Relaxed structures from a DFT study of a free-standing (011) film of 8 cation layers cut from polar orthorhombic (Pca21) HfO2; polar axis c, with 3 H2O taken up on each face per 37 Å² cell

They can include metastable forms, forms that only their symmetry keeps from distorting, and reference structures, such as a clean host or a free molecule. Many lattices were held, and may come from another functional. Learned potentials proposed many of the starting structures, and made any amorphous part.

A film (12 H, 16 Hf and 38 O atoms), relaxed in r2SCAN+rVV10:
66
Lattice="5.2247 0 0 0 7.1084 0 0 0 31.3" pbc="T T F"
H 0.299 3.316 7.016
H 4.431 5.72 7.476
H 1.269 5.619 7.562
O 0.3 3.966 7.722
O 1.508 6.563 7.714
H 2.52 6.573 7.797
O 4.07 6.427 8.035
H 3.372 1.788 8.476
H 3.529 5.063 9.017
O 4.01 1.749 9.198
O 1.387 1.746 9.415
Hf 0.218 0.058 9.454
Hf 0.204 3.419 9.734
O 3.489 4.417 9.754
O 0.874 5.288 9.947
O 3.974 6.926 10.946
Hf 2.782 1.677 11.107
O 1.348 0.143 11.333
Hf 2.441 5.413 11.356
O 4.503 2.736 11.466
O 1.716 3.386 11.515
O 3.817 5.086 12.844
Hf 5.032 7.021 12.955
O 3.261 1.054 13.074
O 1.206 5.393 13.061
Hf 0.157 3.546 13.176
O 0.71 1.571 13.592
O 4.05 3.317 14.684
O 1.462 3.594 14.831
Hf 2.801 5.195 14.82
Hf 2.465 1.735 14.889
O 4.527 6.434 14.863
O 1.891 6.887 15.338
O 3.797 1.531 16.451
O 1.194 1.811 16.623
Hf 5.059 3.398 16.645
O 3.33 4.637 16.704
Hf 0.157 7.084 16.652
O 0.746 5.12 17.08
O 4.011 6.841 18.191
O 1.382 0.038 18.42
Hf 2.767 1.621 18.375
O 4.509 2.823 18.506
Hf 2.433 5.294 18.504
O 1.853 3.327 18.858
O 3.83 5.087 20.029
Hf 5.054 6.943 20.052
O 1.178 5.364 20.206
O 3.301 1.008 20.259
Hf 0.152 3.492 20.34
O 0.747 1.501 20.691
O 3.937 3.184 21.717
O 1.45 3.565 21.94
Hf 2.437 1.763 22.025
Hf 2.877 5.005 21.988
O 4.597 6.389 22.061
H 0.974 6.634 22.536
O 1.938 6.816 22.463
H 4.368 0 22.719
O 3.819 1.284 23.565
H 0.123 1.687 23.798
O 1.109 1.892 23.906
O 3.106 4.681 23.93
H 1.145 2.836 24.117
H 3.41 0.771 24.273
H 3.701 4.018 24.284

A film (12 H, 16 Hf and 38 O atoms), relaxed in r2SCAN+rVV10:
66
Lattice="5.2247 0 0 0 7.1084 0 0 0 31.3" pbc="T T F"
H 0.296 3.311 7.009
H 4.443 5.708 7.471
H 1.282 5.62 7.552
O 0.299 3.961 7.714
O 1.522 6.563 7.709
H 2.535 6.571 7.79
O 4.083 6.421 8.024
H 3.377 1.786 8.469
H 3.535 5.059 9.008
O 4.015 1.745 9.19
Hf 0.224 0.055 9.446
O 1.392 1.744 9.407
Hf 0.209 3.415 9.727
O 3.494 4.413 9.745
O 0.878 5.284 9.939
O 3.979 6.923 10.937
Hf 2.787 1.673 11.1
O 1.354 0.139 11.325
Hf 2.446 5.409 11.346
O 4.508 2.733 11.459
O 1.722 3.383 11.507
O 3.825 5.083 12.833
Hf 5.037 7.018 12.948
O 3.266 1.049 13.066
O 1.214 5.389 13.054
Hf 0.163 3.541 13.17
O 0.716 1.568 13.583
O 4.055 3.312 14.675
O 1.468 3.59 14.825
Hf 2.807 5.193 14.801
Hf 2.469 1.729 14.883
O 4.532 6.432 14.854
O 1.896 6.881 15.333
O 3.796 1.529 16.444
O 1.196 1.805 16.618
Hf 5.061 3.388 16.643
O 3.338 4.639 16.688
Hf 0.156 7.081 16.65
O 0.742 5.114 17.075
O 4.021 6.858 18.195
O 1.392 0.026 18.41
Hf 2.765 1.62 18.376
O 4.509 2.805 18.501
Hf 2.446 5.297 18.468
O 1.851 3.335 18.848
O 3.857 5.07 19.963
Hf 5.066 6.941 20.074
O 1.239 5.379 20.233
O 3.291 0.997 20.271
Hf 0.148 3.498 20.338
O 0.745 1.507 20.671
O 3.907 3.235 21.704
O 1.419 3.54 21.937
Hf 2.797 5.039 21.882
Hf 2.459 1.784 22.025
O 4.539 6.299 21.989
O 1.906 6.863 22.504
H 4.51 6.977 22.695
H 1.666 6.763 23.432
O 3.891 1.353 23.543
H 0.163 1.749 23.777
O 1.162 1.892 23.939
O 2.915 4.801 23.883
H 1.253 2.826 24.182
H 3.549 0.852 24.291
H 3.604 4.252 24.263

A film (12 H, 16 Hf and 38 O atoms), relaxed in r2SCAN+rVV10:
66
Lattice="5.2247 0 0 0 7.1084 0 0 0 31.4" pbc="T T F"
H 4.74 6.983 7.016
O 2.956 2.757 7.134
H 2.038 3.055 7.064
H 4.491 3.482 7.282
H 0.071 4.826 7.59
O 0.114 3.822 7.671
O 5.131 6.467 7.725
H 2.999 2.228 7.957
H 3.116 4.577 8.9
O 4.072 1.686 9.4
O 1.412 1.733 9.468
Hf 0.171 0.095 9.605
O 3.551 4.498 9.756
Hf 0.182 3.345 9.88
O 0.976 5.251 9.859
Hf 2.828 1.653 11.112
O 3.986 6.868 11.086
O 1.368 0.116 11.401
Hf 2.421 5.38 11.407
O 1.681 3.358 11.539
O 4.425 2.885 11.589
O 3.762 5.098 12.968
O 3.286 1.091 13.147
O 1.166 5.37 13.108
Hf 5.02 7.011 13.072
Hf 0.137 3.553 13.288
O 0.713 1.58 13.655
O 4.056 3.325 14.802
O 1.469 3.594 14.925
Hf 2.79 5.193 14.922
Hf 2.466 1.734 14.957
O 4.514 6.442 14.968
O 1.869 6.894 15.393
O 3.786 1.531 16.543
O 1.189 1.81 16.711
Hf 0.15 7.094 16.748
Hf 5.059 3.402 16.751
O 3.335 4.65 16.808
O 0.752 5.129 17.161
O 4.006 6.848 18.288
O 1.376 0.042 18.515
Hf 2.758 1.626 18.462
O 4.498 2.824 18.605
Hf 2.426 5.299 18.599
O 1.839 3.331 18.943
O 3.821 5.09 20.124
Hf 5.045 6.949 20.149
O 1.168 5.367 20.301
O 3.293 1.015 20.352
Hf 0.143 3.496 20.437
O 0.739 1.506 20.786
O 3.931 3.19 21.817
O 1.445 3.568 22.034
Hf 2.431 1.767 22.119
Hf 2.869 5.01 22.084
O 4.588 6.393 22.156
H 0.965 6.639 22.631
O 1.929 6.82 22.557
H 4.358 0.004 22.815
O 3.81 1.285 23.659
H 0.115 1.69 23.892
O 1.1 1.898 23.999
O 3.094 4.69 24.026
H 1.134 2.842 24.207
H 3.401 0.773 24.367
H 3.688 4.027 24.384
